Relaxed structures: amorphous SiO2/HfO2 with an oxide layer of 50% Gd and 50% Sr

Each slab has the added oxide between SiO2 below and HfO2 above. Learned potentials melted, quenched and relaxed it. DFT then relaxed only its middle, for up to 12 steps.

A slab (Gd4Hf24O106Si24Sr4), relaxed in r2SCAN:
162
Lattice="10.5 0 0 0 10.5 0 0 0 29" pbc="T T F"
O 0.076 7.246 5.007
O 2.615 6.814 5.183
O 7.717 6.801 5.536
O 3.907 4.44 5.588
O 1.752 9.341 5.649
O 5.443 2.107 5.674
O 6.523 4.466 5.725
O 3.986 0.092 5.833
O 5.176 6.732 5.825
Si 1.427 7.761 5.759
Si 9.23 7.217 5.936
Si 3.738 6.014 6.016
O 6.92 10.473 6.019
O 9.103 8.836 6.122
Si 5.208 3.607 6.151
Si 6.545 5.991 6.292
Si 5.449 0.635 6.353
Si 2.524 10.424 6.581
O 1.488 1.186 6.807
Si 8.323 10.082 6.79
O 9.348 0.839 6.992
O 10.342 3.313 7.021
O 9.539 5.99 6.98
O 1.266 7.563 7.375
Si 0.108 1.765 7.501
O 3.376 6.123 7.6
O 5.057 3.62 7.767
Si 10.142 4.735 7.801
O 6.45 5.825 7.943
O 5.37 0.556 7.972
O 2.964 9.984 8.099
O 7.96 9.428 8.216
O 1.083 5.178 8.412
Si 2.001 6.512 8.371
Si 5.653 4.68 8.83
Si 4.172 0.146 8.978
O 0.525 1.779 9.036
O 9.275 4.621 9.169
Si 6.886 9.546 9.521
O 5.2 9.419 9.628
O 6.728 3.789 9.7
O 1.932 7.288 9.807
O 4.551 5.111 9.939
O 3.731 1.233 10.015
O 7.189 0.477 10.216
O 7.443 8.387 10.546
Si 0.392 2.051 10.613
Si 9.795 4.76 10.717
O 9.52 1.329 10.932
O 10.111 8.597 10.879
O 0.388 3.606 10.958
Si 0.855 7.504 11.054
O 0.049 6.098 11.151
Si 7.068 3.766 11.272
Si 8.082 0.945 11.484
O 1.597 1.38 11.459
Si 3.248 1.606 11.54
Si 4.301 4.658 11.531
O 8.439 4.561 11.587
Si 8.646 8.573 11.639
O 3.58 3.191 11.657
O 7.252 2.278 11.968
O 5.846 4.41 12.109
O 3.529 5.802 12.277
O 8.412 10.074 12.347
O 1.623 7.928 12.395
Sr 4.299 8.331 12.647
O 3.769 0.621 12.654
O 8.653 7.447 12.784
Sr 0.598 0.051 13.496
O 9.547 2.267 13.499
O 6.427 8.322 13.791
Gd 1.92 6.181 13.944
O 0.807 4.335 14.16
Si 7.686 7.322 14.152
Gd 7.394 3.169 14.448
O 6.691 1.079 14.579
Si 10.456 3.043 14.598
O 7.309 5.836 14.602
O 3.794 7.128 14.7
Sr 4.174 1.591 15.019
O 0.962 1.874 15.158
O 2.153 10.123 15.235
O 8.387 8.21 15.346
Hf 6.711 9.79 15.319
O 5.537 3.723 15.414
O 9.267 3.506 15.691
O 1.315 7.447 15.671
O 4.804 9.704 15.749
Hf 3.118 8.422 16.096
Gd 5.643 5.603 16.423
Hf 1.397 0.731 16.82
Gd 10.029 7.391 16.967
O 7.213 10.049 17.162
O 3.086 1.911 17.278
O 10.329 9.895 17.433
O 4.2 7.414 17.484
Hf 9.145 3.732 17.72
O 0.077 5.215 17.712
O 2.481 9.667 17.71
O 0.14 2.073 17.789
O 7.728 5.426 17.824
O 7.666 2.384 17.868
O 4.279 4.899 18.066
Sr 4.995 9.978 18.556
Hf 8.602 10.058 18.573
Hf 3.595 3.207 18.707
O 0.893 7.457 18.773
O 8.71 8.143 18.757
O 6.09 7.878 19.317
O 5.259 2.52 19.436
O 1.745 3.567 19.462
Hf 0.825 5.608 19.525
Hf 4.385 6.738 19.485
Hf 1.656 9.185 19.453
Hf 7.623 6.612 19.599
O 6.977 0.38 19.748
O 9.264 3.161 19.741
Hf 0.474 2.026 19.798
Hf 7.185 2.316 19.765
O 2.069 0.636 19.934
O 3.327 8.478 19.886
O 9.755 0.327 20.111
O 6.013 5.518 20.202
O 2.709 5.773 20.203
O 9.472 5.787 20.222
O 0.811 1.728 21.823
O 4.302 1.728 21.823
O 7.808 1.723 21.821
O 0.815 6.975 21.804
O 4.298 6.976 21.805
O 7.808 6.97 21.802
O 0.81 4.446 22.016
O 4.31 4.447 22.016
O 7.809 4.441 22.007
O 0.812 9.7 22.006
O 4.308 9.7 22.006
O 7.81 9.696 22
Hf 2.56 0.319 22.304
Hf 6.06 0.314 22.298
Hf 9.561 0.313 22.299
Hf 2.559 5.563 22.295
Hf 6.06 5.558 22.29
Hf 9.56 5.557 22.29
Hf 0.809 2.976 23.41
Hf 4.309 2.977 23.41
Hf 7.81 2.974 23.407
Hf 0.812 8.223 23.391
Hf 4.308 8.225 23.392
Hf 7.81 8.222 23.386
O 2.559 1.681 23.786
O 6.06 1.678 23.776
O 9.559 1.676 23.779
O 2.56 4.126 23.829
O 6.063 4.123 23.829
O 9.556 4.121 23.828
O 2.558 6.931 23.769
O 6.058 6.929 23.756
O 9.561 6.926 23.758
O 2.56 9.373 23.823
O 6.062 9.369 23.818
O 9.558 9.366 23.816

A slab (Gd4Hf24O106Si24Sr4), relaxed in r2SCAN:
162
Lattice="10.5 0 0 0 10.5 0 0 0 29" pbc="T T F"
O 3.533 9.895 5.226
O 1.272 0.677 5.315
O 3.287 2.171 5.282
O 3.229 7.18 5.575
O 9.991 2.781 5.669
Si 2.821 0.724 5.829
O 2.45 4.68 5.793
O 9.232 0.253 6.018
O 5.011 3.895 5.97
Si 0.002 1.269 6.076
O 7.404 2.807 6.125
Si 3.462 3.5 6.189
Si 3.416 8.642 6.256
Si 2.376 6.126 6.487
Si 8.826 3.444 6.597
O 0.836 6.633 6.649
O 8.62 5.064 6.696
Si 6.089 3.212 6.973
O 1.993 8.897 7.052
O 7.237 9.408 7.143
O 4.726 8.61 7.19
Si 8.752 9.887 7.317
O 3.221 0.674 7.435
O 6.768 6.92 7.389
O 9.786 8.64 7.49
O 0.48 1.343 7.635
Si 0.744 7.982 7.579
O 5.498 1.942 7.795
O 3.233 3.182 7.788
Si 7.53 5.58 7.811
Si 6.188 8.374 7.807
O 6.457 4.384 8.024
O 3.021 6.167 8.002
O 9.069 2.975 8.139
Si 3.953 1.817 8.337
O 8.807 0.345 8.637
Si 9.789 1.639 8.696
O 1.071 7.497 9.075
O 8.256 5.879 9.229
O 6.036 8.511 9.412
Si 2.218 6.371 9.576
O 1.557 4.766 9.655
O 3.953 1.527 9.916
O 0.154 2.213 9.964
O 3.767 6.97 10.122
Si 4.817 8.104 10.5
Si 0.654 3.756 10.591
Si 8.624 5.572 10.775
O 9.66 4.359 10.923
O 4.12 9.532 10.859
Si 4.433 0.596 11.21
O 1.637 6.652 11.242
Sr 8.151 9.121 11.172
O 9.392 6.904 11.32
O 0.155 9.088 11.345
O 6.051 0.778 11.412
O 7.223 5.417 11.614
Si 0.39 7.548 11.707
O 5.822 7.668 11.697
O 8.688 0.969 11.812
O 1.469 3.288 11.881
Sr 0.756 0.838 11.992
O 3.57 1.122 12.45
Si 7.265 1.132 12.511
Sr 3.739 3.739 12.513
Si 6.377 6.429 12.637
O 6.92 2.499 13.293
O 5.124 5.761 13.409
O 0.406 7.435 13.39
O 7.268 10.233 13.472
O 7.479 7.126 13.568
O 0.836 10.093 14.14
Si 0.921 8.504 14.519
O 5.148 8.792 14.708
Sr 3.397 0.137 14.775
Si 6.382 9.835 14.838
O 4.538 3.292 14.91
O 5.733 0.791 15.205
Hf 6.571 2.871 15.232
O 2.388 8.193 15.162
Gd 8.685 6.79 15.251
Gd 4.331 6.833 15.398
Gd 9.509 0.042 15.694
O 2.279 2.105 15.716
O 7.427 4.781 15.683
O 2.632 4.915 15.72
O 10.26 8.37 15.663
O 7.555 9.051 15.741
Si 3.225 3.416 15.849
O 8.026 1.7 15.954
O 0.645 0.123 17.291
O 6.089 3.153 17.347
O 5.911 6.942 17.252
O 3.473 3.335 17.501
O 0.664 6.618 17.492
O 3.33 6.763 17.497
O 8.448 6.808 17.503
O 3.305 10.485 17.5
Gd 1.898 8.579 17.585
O 0.902 3.4 17.661
O 6.113 10.336 17.711
O 8.606 10.287 17.72
Hf 1.97 1.607 17.84
Hf 7.301 4.988 17.779
O 8.541 3.371 17.866
Hf 1.929 5.155 17.907
Hf 7.182 8.598 17.912
Hf 7.335 1.528 17.986
Hf 4.718 3.294 19.119
O 5.761 5.065 19.109
Hf 4.614 6.849 19.053
Hf 9.856 6.823 19.099
Hf 4.598 10.325 19.076
Hf 10.003 3.377 19.186
O 0.432 8.61 19.213
Hf 9.969 10.364 19.18
O 5.747 8.516 19.322
O 0.578 1.573 19.372
O 5.795 1.628 19.387
O 3.253 1.653 19.504
O 0.532 5.131 19.466
O 3.245 5.083 19.518
O 8.476 5.208 19.546
O 8.435 8.518 19.549
O 3.269 8.597 19.487
O 8.547 1.53 19.61
O 4.391 3.349 21.2
O 9.643 3.344 21.216
O 9.643 6.846 21.217
O 4.392 6.851 21.196
O 9.642 10.342 21.214
O 4.39 10.352 21.2
O 1.866 3.349 21.398
O 7.117 3.352 21.405
O 1.863 6.849 21.393
O 7.119 6.853 21.405
O 1.863 10.346 21.395
O 7.115 10.355 21.406
Hf 2.983 1.598 21.681
Hf 8.234 1.602 21.701
Hf 2.982 5.101 21.68
Hf 8.234 5.101 21.701
Hf 2.982 8.598 21.678
Hf 8.233 8.604 21.699
Hf 0.403 3.345 22.795
Hf 5.644 3.353 22.788
Hf 0.401 6.846 22.795
Hf 5.644 6.853 22.785
Hf 0.401 10.344 22.794
Hf 5.642 10.354 22.788
O 1.553 1.595 23.213
O 4.352 1.605 23.156
O 6.794 1.605 23.223
O 9.611 1.595 23.169
O 1.549 5.1 23.213
O 4.351 5.106 23.155
O 6.791 5.103 23.218
O 9.606 5.094 23.174
O 1.55 8.593 23.213
O 4.351 8.603 23.152
O 6.791 8.605 23.219
O 9.606 8.602 23.172

A slab (Gd4Hf24O106Si24Sr4), relaxed in r2SCAN:
162
Lattice="10.5 0 0 0 10.5 0 0 0 29" pbc="T T F"
O 6.418 1.572 5.175
O 6.151 4.342 5.201
O 4.098 6.416 5.176
O 1.29 6.825 5.22
O 8.534 3.008 5.348
O 9.166 7.465 5.32
O 7.341 9.453 5.482
O 0.769 2.7 5.747
Si 6.956 3.012 5.744
O 4.811 10.078 5.74
O 10.021 4.987 5.81
Si 5.498 5.743 5.808
O 6.619 6.899 5.752
Si 6.309 0.128 5.934
Si 2.75 7.057 5.915
Si 10.364 6.546 5.95
Si 7.791 7.989 6.035
O 2.774 8.665 6.146
O 2.642 0.963 6.205
Si 9.867 3.431 6.155
Si 3.431 10.082 6.569
Si 2.055 2.389 6.703
O 3.116 3.634 6.723
O 5.06 5.32 7.315
O 2.64 6.227 7.309
O 6.863 2.955 7.377
O 6.517 0.387 7.519
O 10.346 6.828 7.561
O 8.091 8.083 7.642
O 9.66 3.035 7.73
Si 3.524 4.917 7.668
O 3.594 10.123 8.175
O 1.585 2.335 8.261
Si 6.589 1.735 8.405
Si 9.029 7.041 8.482
O 8.13 5.674 8.655
O 4.997 1.752 8.942
Si 0.304 3.119 8.923
O 3.497 4.523 9.233
Si 4.331 0.333 9.424
O 0.595 4.598 9.35
O 7.468 1.406 9.733
O 9.553 7.77 9.84
O 5.816 5.388 10
O 5.604 9.995 10.054
O 10.448 2.172 10.219
Si 7.383 5.676 10.162
Si 4.483 4.661 10.488
O 3.275 0.442 10.692
Si 6.881 0.257 10.751
O 7.31 7.192 10.831
O 5.05 3.269 11.089
Si 8.589 8.145 11.147
O 8.241 4.771 11.166
Sr 0.5 5.887 11.194
O 7.974 9.665 11.209
O 3.618 5.43 11.629
Si 10.493 2.176 11.818
O 6.202 1.015 12.052
Si 2.852 0.769 12.214
O 1.309 1.267 12.349
Si 5.308 2.351 12.37
O 9.499 7.759 12.38
O 9.116 1.736 12.489
O 0.287 3.664 12.54
O 3.813 1.928 12.842
Gd 8.334 3.752 13.076
Si 3.293 5.906 13.176
O 1.874 6.626 13.155
O 3.093 10.06 13.329
O 6.095 3.186 13.505
O 4.603 6.648 13.797
O 3.252 4.539 14.135
Sr 0.526 8.359 14.107
Sr 5.862 8.65 14.213
O 7.431 5.453 14.407
Gd 1.475 3.261 14.49
Gd 5.434 4.8 14.902
Si 3.041 10.458 14.982
O 8.3 8.562 15.088
O 2.362 1.417 15.17
O 9.209 3.214 15.155
O 4.561 10.447 15.626
O 2.048 9.429 15.691
O 9.457 0.407 15.953
Gd 8.231 6.465 16.059
O 10.461 7.081 16.118
Si 8.454 9.665 16.223
O 7.089 0.115 16.294
Hf 8.238 2.121 16.34
O 6.535 3.343 16.431
O 6.13 7.461 16.405
O 1.198 3.456 16.667
Sr 1.012 0.608 17.118
Hf 5.429 0.228 17.512
O 8.981 8.866 17.639
O 4.424 2.042 17.942
O 9.479 2.48 17.909
O 4.425 5.383 17.99
O 9.467 5.541 17.993
O 6.894 5.556 17.993
Hf 0.206 7.346 17.995
O 4.223 9.09 17.977
Hf 5.821 3.728 18.276
Hf 0.427 4.079 18.265
Hf 5.596 7.377 18.258
O 6.939 1.678 18.381
O 1.497 5.895 18.572
O 1.431 8.702 18.622
O 6.555 9.387 18.627
O 2.028 0.582 19.292
O 1.998 3.59 19.454
Hf 3.169 5.388 19.525
Hf 3.043 9.283 19.547
Hf 3.291 2.011 19.614
Hf 8.419 2.158 19.614
Hf 8.188 5.576 19.579
Hf 8.213 8.98 19.595
O 7.154 3.808 19.785
O 7.016 7.257 19.791
O 4.048 7.285 19.936
O 9.573 7.369 19.926
O 9.159 0.283 20.007
O 4.441 0.324 20.102
O 4.474 3.798 20.06
O 9.672 3.847 20.079
O 3.159 2.065 21.696
O 8.409 2.064 21.699
O 3.159 5.567 21.696
O 8.409 5.565 21.698
O 3.16 9.065 21.695
O 8.409 9.063 21.698
O 0.436 2.062 21.898
O 5.688 2.064 21.894
O 0.437 5.561 21.896
O 5.688 5.563 21.893
O 0.437 9.062 21.895
O 5.687 9.064 21.892
Hf 4.576 0.315 22.18
Hf 9.826 0.31 22.183
Hf 4.576 3.814 22.179
Hf 9.825 3.811 22.184
Hf 4.575 7.314 22.178
Hf 9.825 7.311 22.183
Hf 1.912 2.061 23.283
Hf 7.161 2.062 23.284
Hf 1.912 5.561 23.283
Hf 7.162 5.563 23.283
Hf 1.913 9.06 23.282
Hf 7.161 9.063 23.282
O 0.767 0.31 23.708
O 3.209 0.313 23.652
O 6.016 0.314 23.705
O 8.458 0.312 23.656
O 0.767 3.811 23.711
O 3.208 3.813 23.651
O 6.016 3.815 23.707
O 8.457 3.814 23.657
O 0.769 7.311 23.708
O 3.209 7.314 23.654
O 6.017 7.314 23.705
O 8.458 7.314 23.658

A slab (Gd4Hf24O106Si24Sr4), relaxed in r2SCAN:
162
Lattice="10.5 0 0 0 10.5 0 0 0 29" pbc="T T F"
O 2.559 4.74 5.182
O 4.433 6.752 5.196
O 5.259 4.156 5.252
O 10.474 4.151 5.519
Si 4.066 5.213 5.63
O 2.59 8.597 5.629
O 5.955 1.586 5.737
O 5.133 9.379 5.692
O 7.864 3.404 5.93
O 10.284 9.016 5.907
Si 4.122 8.143 6.035
Si 6.244 3.152 6.116
Si 1.242 4.993 6.134
O 0.971 6.608 6.165
O 7.634 10.082 6.193
Si 1.165 8.214 6.336
Si 6.064 0.06 6.35
Si 9.262 3.897 6.594
Si 8.955 9.348 6.832
O 3.843 5.244 7.229
O 9.126 5.378 7.236
O 8.441 7.936 7.406
O 4.256 7.725 7.633
O 5.896 3.523 7.662
O 1.379 4.453 7.685
O 5.434 0.229 7.85
O 9.848 2.943 7.808
O 1.408 8.662 7.869
O 6.817 6.023 8.01
O 9.446 10.3 8.046
Si 8.358 6.497 8.086
Si 3.867 6.323 8.423
Si 6.134 4.733 8.723
Si 0.545 3.571 8.783
O 2.622 6.674 9.307
Si 5.746 0.071 9.435
Si 1.597 7.947 9.353
O 4.848 5.489 9.459
O 7.316 10.328 9.535
O 1.663 2.789 9.623
O 8.63 6.613 9.618
Si 8.926 10.39 9.629
O 10.37 4.582 9.83
O 7.08 4.24 9.966
O 0.44 7.14 10.117
O 4.873 9.364 10.101
O 5.387 1.395 10.323
O 2.222 9.094 10.273
O 9.473 1.194 10.41
Si 9.857 5.992 10.446
O 9.274 9.165 10.642
Si 3.585 9.309 11.132
Si 1.954 3.18 11.18
O 3.522 2.862 11.427
Si 7.781 4.295 11.47
O 3.426 0.319 11.736
Si 4.472 1.568 11.653
O 8.986 5.459 11.71
O 8.621 2.961 11.826
O 1.922 4.697 11.803
Si 9.762 1.688 12.002
O 0.816 2.35 11.973
Sr 4.644 5.875 12.069
Si 9.662 9.203 12.241
O 3.793 8.195 12.252
O 0.139 0.005 12.397
O 10.339 7.739 12.545
O 6.697 4.644 12.599
O 5.233 1.734 13.055
O 8.456 9.393 13.304
Si 1.87 4.766 13.491
O 9.524 1.72 13.667
O 0.394 5.368 13.838
O 3.039 5.776 13.934
Gd 1.466 1.224 14.041
Si 10.321 6.932 13.979
O 2.091 3.318 14.126
Sr 8.665 4.04 14.347
O 8.837 6.634 14.517
O 3.33 10.412 14.504
Gd 3.216 8.113 14.591
Gd 7.159 8.154 14.681
O 5.22 7.123 14.77
Hf 4.941 0.943 14.859
O 0.903 7.735 14.872
O 6.487 10.29 15.069
Gd 8.691 0.489 15.409
Sr 4.551 4.832 15.784
O 0.425 1.305 15.911
O 4.2 2.321 16.048
O 7.794 2.407 16.023
O 8.351 8.616 16.534
O 2.981 8.391 16.828
Sr 0.701 7.332 17.227
O 2.974 5.847 17.545
O 9.169 0.774 17.732
O 5.803 3.519 17.729
O 5.905 6.198 17.679
O 9.068 6.166 17.701
O 2.469 0.802 17.805
Hf 0.626 1.922 17.767
O 5.853 8.723 17.803
O 5.865 0.996 17.864
Hf 7.538 2.302 18.01
Hf 4.231 7.517 18.031
Hf 7.549 7.515 17.995
Hf 4.09 2.217 18.103
O 2.094 3.292 18.122
O 9.731 3.349 18.148
O 0.573 9.072 18.96
Hf 2.53 4.912 19.243
Hf 9.268 4.974 19.247
Hf 5.878 4.855 19.277
Hf 2.321 10.085 19.321
Hf 5.874 10.116 19.287
O 7.593 3.757 19.448
O 3.959 8.943 19.445
O 7.8 8.944 19.394
Hf 9.381 10.157 19.354
O 4.16 3.699 19.548
O 0.669 5.796 19.609
O 0.587 1.035 19.721
O 4.143 0.942 19.779
O 7.603 0.974 19.775
O 4.155 6.258 19.772
O 7.564 6.258 19.782
O 2.37 5.06 21.406
O 5.871 5.061 21.407
O 9.373 5.06 21.405
O 2.372 10.309 21.408
O 5.87 10.31 21.408
O 9.373 10.309 21.408
O 2.372 2.335 21.6
O 5.871 2.335 21.602
O 9.369 2.335 21.6
O 2.37 7.587 21.598
O 5.871 7.586 21.601
O 9.371 7.586 21.6
Hf 0.62 1.22 21.89
Hf 4.121 1.22 21.891
Hf 7.62 1.221 21.891
Hf 0.62 6.471 21.888
Hf 4.12 6.471 21.889
Hf 7.62 6.471 21.889
Hf 2.372 3.806 22.989
Hf 5.871 3.807 22.989
Hf 9.371 3.807 22.989
Hf 2.371 9.056 22.99
Hf 5.872 9.057 22.991
Hf 9.372 9.056 22.991
O 0.62 2.659 23.412
O 4.121 2.659 23.415
O 7.62 2.659 23.418
O 0.62 5.101 23.363
O 4.12 5.101 23.363
O 7.623 5.1 23.362
O 0.621 7.908 23.414
O 4.12 7.909 23.415
O 7.622 7.908 23.416
O 7.621 10.349 23.365
O 0.622 10.351 23.365
O 4.121 10.35 23.366

A slab (Gd4Hf24O106Si24Sr4), relaxed in r2SCAN:
162
Lattice="10.5 0 0 0 10.5 0 0 0 29" pbc="T T F"
O 8.712 0.802 5.306
O 0.924 1.578 5.42
O 3.571 0.845 5.473
O 9.361 3.34 5.548
O 3.072 6.178 5.461
O 2.744 3.464 5.561
O 8.337 8.736 5.747
O 6.132 10.405 5.704
Si 9.87 1.815 5.885
O 0.664 5.128 5.869
O 4.128 8.732 5.931
Si 2.43 1.911 5.989
O 8.807 6.131 5.957
Si 7.721 10.218 6.049
Si 2.249 4.91 6.11
Si 4.583 10.281 6.23
Si 9.651 4.77 6.291
Si 3.612 7.319 6.518
Si 8.448 7.494 6.787
O 4.711 6.505 7.396
O 9.931 1.533 7.489
O 7.008 7.413 7.481
O 2.352 7.602 7.527
O 2.51 1.845 7.616
O 2.392 4.998 7.734
O 7.852 10.403 7.661
O 4.439 0.126 7.833
O 9.295 4.494 7.864
O 9.434 7.773 8.065
O 7.606 2.42 8.158
O 6.715 4.896 8.245
Si 8.604 1.15 8.342
Si 6.062 6.389 8.256
Si 3.667 1.329 8.635
Si 7.96 3.932 8.616
Si 2.115 6.365 8.566
O 4.771 2.489 9.011
O 0.702 6.62 9.233
Si 9.82 7.367 9.574
O 9.204 0.77 9.748
O 5.834 6.836 9.8
O 2.989 6.39 9.953
O 3.483 0.848 10.191
O 8.204 3.85 10.208
O 8.99 6.252 10.367
O 10.107 8.799 10.359
Si 5.031 1.875 10.528
O 6.466 1.17 10.593
Sr 2.198 8.986 10.59
O 6.754 9.129 10.576
Si 9.809 10.368 10.938
O 2.021 4.126 11.025
Si 5.747 7.919 11.02
Si 8.81 4.868 11.329
Si 2.432 5.625 11.346
O 0.749 0.423 11.391
O 4.293 8.48 11.371
Si 6.967 10.407 11.567
O 4.529 2.525 11.868
O 1.277 6.782 11.898
O 8.555 10.418 11.967
Gd 2.275 2.164 12.054
O 9.998 4.21 12.173
O 7.678 5.297 12.418
O 3.591 5.648 12.483
O 6.362 7.471 12.486
O 9.126 7.455 12.682
O 6.039 10.49 12.854
Si 7.682 6.758 13.142
Si 0.198 7.254 13.071
O 0.719 8.766 13.515
O 3.153 0.897 13.798
Sr 4.248 9.023 13.803
O 2.431 3.65 13.869
Si 3.684 4.762 13.881
Gd 5.31 1.777 14.069
O 5.117 4.094 14.13
Gd 0.123 4.021 14.318
O 0.231 6.214 14.28
O 9.739 0.369 14.698
O 7.59 6.84 14.742
Si 0.086 9.507 14.871
O 3.346 5.892 15.025
O 8.852 4.439 15.38
O 5.334 10.162 15.616
O 9.79 8.352 15.709
O 7.172 1.686 15.835
Gd 2.474 1.333 15.926
O 1.282 9.85 15.941
Hf 9.328 6.298 16.049
O 4.436 2.319 16.053
O 0.41 2.408 16.241
Sr 6.483 4.27 16.269
Hf 9.039 1.341 16.382
O 0.639 5.202 16.589
Sr 6.397 8.172 16.704
Hf 2.733 5.888 16.886
Hf 5.522 0.995 17.162
O 7.777 6.117 17.298
O 2.071 7.628 17.373
O 3.592 0.327 17.649
O 4.653 6.297 17.556
Hf 0.462 8.744 17.643
O 9.263 10.294 17.64
O 8.912 2.874 17.774
O 2.562 4.073 17.764
Hf 0.282 3.686 17.943
O 9.94 7.052 17.93
O 6.546 10.191 18.29
O 6.207 2.591 18.368
O 1.303 9.75 19.074
O 1.22 2.561 19.228
Hf 8.422 6.53 19.234
O 6.784 7.733 19.155
Hf 7.75 3.204 19.44
Hf 5.241 6.461 19.446
Hf 3.159 9.974 19.421
Hf 8.134 10.021 19.418
Hf 3.091 3.087 19.486
O 9.437 4.662 19.615
O 6.815 5.093 19.558
O 8.674 1.355 19.948
O 4.139 8.269 19.881
O 9.231 8.4 19.926
O 3.928 1.328 19.964
O 4.06 4.807 19.96
O 2.741 3.067 21.554
O 7.995 3.085 21.553
O 2.746 6.556 21.56
O 7.998 6.584 21.552
O 2.74 10.079 21.563
O 7.993 10.073 21.561
O 5.27 3.076 21.741
O 5.271 6.572 21.743
O 0.018 3.078 21.755
O 0.025 6.579 21.752
O 0.019 10.075 21.768
O 5.265 10.077 21.757
Hf 4.149 1.327 22.044
Hf 9.406 1.328 22.046
Hf 4.15 4.822 22.038
Hf 9.406 4.83 22.039
Hf 4.157 8.322 22.041
Hf 9.406 8.325 22.051
Hf 1.49 3.074 23.142
Hf 6.734 3.08 23.134
Hf 1.489 6.57 23.145
Hf 6.739 6.575 23.134
Hf 6.737 10.078 23.142
Hf 1.49 10.074 23.151
O 2.78 1.327 23.52
O 8.026 1.334 23.508
O 2.779 4.813 23.514
O 8.026 4.835 23.505
O 2.781 8.318 23.508
O 8.029 8.326 23.517
O 0.339 1.328 23.576
O 5.587 1.333 23.567
O 0.336 4.828 23.572
O 5.585 4.827 23.563
O 0.341 8.32 23.581
O 5.59 8.323 23.565

A slab (Gd4Hf24O106Si24Sr4), relaxed in r2SCAN:
162
Lattice="10.5 0 0 0 10.5 0 0 0 29" pbc="T T F"
O 4.519 5.859 5.126
O 4.384 8.617 5.228
O 6.736 7.377 5.265
O 4.951 3.143 5.46
O 8.844 5.83 5.603
Si 5.155 7.275 5.649
O 5.227 0.574 5.662
O 8.979 3.137 5.802
O 2.621 10.382 5.915
O 0.638 4.596 6.059
Si 4.517 4.554 6.117
Si 4.161 9.939 6.134
Si 8.043 7.101 6.2
O 8.569 0.456 6.308
Si 9.541 4.578 6.319
O 9.036 8.365 6.262
O 1.422 2.11 6.37
Si 5.426 1.963 6.478
Si 8.461 1.982 6.824
O 3.075 4.313 6.81
Si 1.624 3.633 6.924
Si 1.598 0.597 6.95
O 6.899 2.22 7.043
Si 9.264 9.726 7.098
O 0.322 10.137 7.143
O 5.689 4.797 7.224
O 5.017 7.252 7.275
O 7.51 6.721 7.697
O 4.508 1.939 7.831
O 4.37 9.854 7.774
O 9.303 4.631 7.952
Si 6.006 6.187 7.996
O 9.339 2.092 8.205
O 2.257 0.732 8.429
O 1.1 3.578 8.477
Si 3.866 0.668 8.615
O 8.564 9.489 8.566
Si 10.008 3.449 8.837
O 5.547 6.042 9.531
O 2.299 8.551 9.83
O 4.597 0.63 10.017
Sr 6.619 1.967 10.101
Si 9.034 9.439 10.112
O 0.006 10.044 10.109
O 9.785 3.506 10.447
O 9.046 7.928 10.611
O 7.849 5.697 10.688
Gd 3.568 7.088 10.798
Si 1.36 9.452 10.778
Si 6.282 5.447 10.926
O 7.968 10.325 10.952
O 3.019 5.091 11.075
O 6.002 3.946 11.262
O 2.052 0.14 11.578
Si 8.825 6.668 11.566
O 10.165 5.788 11.775
Si 10.244 4.167 11.934
O 5.662 6.603 11.914
O 0.854 8.367 11.996
Gd 4.119 0.244 12.215
O 3.531 2.522 12.209
O 6.34 1.128 12.34
Si 2.886 4.015 12.278
O 1.219 3.678 12.357
Si 7.3 10.328 12.5
O 3.384 8.401 12.637
O 6.25 9.037 12.591
O 8.018 7.082 12.91
O 9.246 3.755 13.143
Si 6.425 7.477 13.164
Si 1.881 8.598 13.216
Sr 5.567 3.077 13.693
O 3.375 4.597 13.711
O 8.351 10.313 13.655
O 1.464 9.947 14.12
O 4.09 0.659 14.32
Sr 1.782 1.954 14.289
O 5.769 7.043 14.505
O 1.712 7.65 14.597
Si 9.062 3.552 14.801
O 9.689 2.076 15.139
O 7.511 3.865 15.137
Sr 3.76 6.255 15.466
Si 1.366 9.025 15.503
Gd 8.395 0.297 15.769
O 6.374 1.603 15.801
O 9.971 4.446 15.846
O 3.355 2.431 16.123
O 10.382 9.099 16.108
Hf 4.623 0.818 16.171
O 6.761 9.427 16.282
O 2.605 9.438 16.436
Gd 6.567 3.475 17.206
O 4.61 4.75 17.421
Hf 10.329 3.545 17.579
O 1.576 4.656 17.687
O 1.29 2.131 17.829
O 1.401 7.372 17.826
O 4.669 9.995 17.834
O 8.519 2.498 17.853
O 4.727 7.463 17.877
O 8.262 7.502 17.922
O 4.915 2.09 17.969
Hf 3.165 3.365 17.981
Hf 6.442 8.69 17.997
Hf 10.074 8.543 18.064
O 8.946 10.21 18.129
Hf 2.976 8.802 18.392
O 1.043 9.727 18.742
O 6.759 4.996 18.937
O 9.907 4.944 19
Hf 4.899 5.956 19.234
Hf 1.429 5.979 19.288
Hf 8.272 1.144 19.396
Hf 8.282 6.171 19.438
O 6.675 10.195 19.359
Hf 4.953 0.807 19.484
Hf 1.455 0.991 19.495
O 3.194 4.898 19.549
O 3.099 2.238 19.817
O 10.108 7.407 19.842
O 3.185 10.245 19.77
O 10.128 1.897 19.933
O 6.598 2.158 19.942
O 3.033 7.381 19.865
O 6.534 7.36 19.878
O 1.356 0.962 21.536
O 4.848 0.96 21.537
O 8.343 0.96 21.538
O 1.352 6.218 21.511
O 4.846 6.213 21.515
O 8.344 6.215 21.512
O 1.352 3.488 21.721
O 4.848 3.486 21.732
O 8.348 3.485 21.727
O 1.355 8.745 21.709
O 4.857 8.743 21.712
O 8.352 8.743 21.71
Hf 3.099 2.37 22.023
Hf 6.597 2.372 22.024
Hf 10.101 2.374 22.019
Hf 3.104 7.626 21.991
Hf 6.603 7.625 21.994
Hf 10.103 7.628 21.99
Hf 1.351 4.966 23.1
Hf 4.848 4.966 23.107
Hf 8.35 4.966 23.102
Hf 1.355 10.204 23.113
Hf 4.855 10.204 23.116
Hf 8.353 10.204 23.115
O 3.102 0.998 23.498
O 6.597 1 23.499
O 10.102 0.999 23.489
O 3.096 3.816 23.544
O 6.6 3.819 23.542
O 10.102 3.819 23.536
O 3.097 6.258 23.469
O 6.597 6.259 23.47
O 10.099 6.258 23.461
O 3.106 9.054 23.528
O 6.607 9.055 23.533
O 10.104 9.056 23.528
